Relaxed surfaces of RuNb38O39 (Pmmm)

Miller indices refer to the conventional cell with roughly a = 4.2 Å, b = 4.2 Å, c = 54.8 Å. A slab's termination, or an adsorbate's site, needn't be the most stable one. Unless it was free, the lattice is the bulk crystal's, which may come from another functional.

A (001) slab (38 Nb, 39 O and 1 Ru atoms), relaxed in RPBE with the first 66 atoms held:
78
Lattice="4.2453 0 0 0 4.2611 0 0 0 67.973" pbc="T T F"
O 0 0 11.63
Nb 2.123 0 11.602
Nb 0 2.131 11.615
O 2.123 0 13.743
O 0 2.131 13.742
Nb 2.123 2.131 13.746
O 0 0 15.871
Nb 2.123 0 15.869
Nb 0 2.131 15.873
O 2.123 0 18
O 0 2.131 18.001
Nb 2.123 2.131 18.001
O 0 0 20.133
Nb 2.123 0 20.131
Nb 0 2.131 20.13
O 2.123 0 22.261
O 0 2.131 22.261
Nb 2.123 2.131 22.263
O 0 0 24.391
Nb 2.123 0 24.39
Nb 0 2.131 24.39
O 2.123 0 26.52
O 0 2.131 26.52
Nb 2.123 2.131 26.52
Nb 2.123 0 28.65
O 0 0 28.65
Nb 0 2.131 28.65
O 2.123 0 30.779
O 0 2.131 30.779
Nb 2.123 2.131 30.781
O 0 0 32.91
Nb 2.123 0 32.909
Nb 0 2.131 32.909
O 2.123 0 35.038
O 0 2.131 35.038
Nb 2.123 2.131 35.038
O 0 0 37.167
Nb 2.123 0 37.167
Nb 0 2.131 37.168
O 2.123 0 39.297
O 0 2.131 39.298
Nb 2.123 2.131 39.295
O 0 0 41.426
Nb 2.123 0 41.426
Nb 0 2.131 41.426
O 2.123 0 43.557
O 0 2.131 43.556
Nb 2.123 2.131 43.556
O 0 0 45.686
Nb 2.123 0 45.687
Nb 0 2.131 45.686
O 2.123 0 47.816
O 0 2.131 47.815
Nb 2.123 2.131 47.813
O 0 0 49.944
Nb 2.123 0 49.945
Nb 0 2.131 49.947
O 2.123 0 52.076
O 0 2.131 52.076
Nb 2.123 2.131 52.075
O 0 0 54.206
Nb 2.123 0 54.207
Nb 0 2.131 54.203
O 2.123 0 56.334
O 0 2.131 56.335
Nb 2.123 2.131 56.331
O 0 0 6.946
Nb 2.123 0 7.337
Ru 0 2.131 7.425
Nb 2.123 2.131 9.305
O 2.123 0 9.389
O 0 2.131 9.592
O 0 0 58.411
Nb 2.123 0 58.536
Nb 0 2.131 58.534
Nb 2.123 2.131 60.466
O 2.123 0 60.57
O 0 2.131 60.572
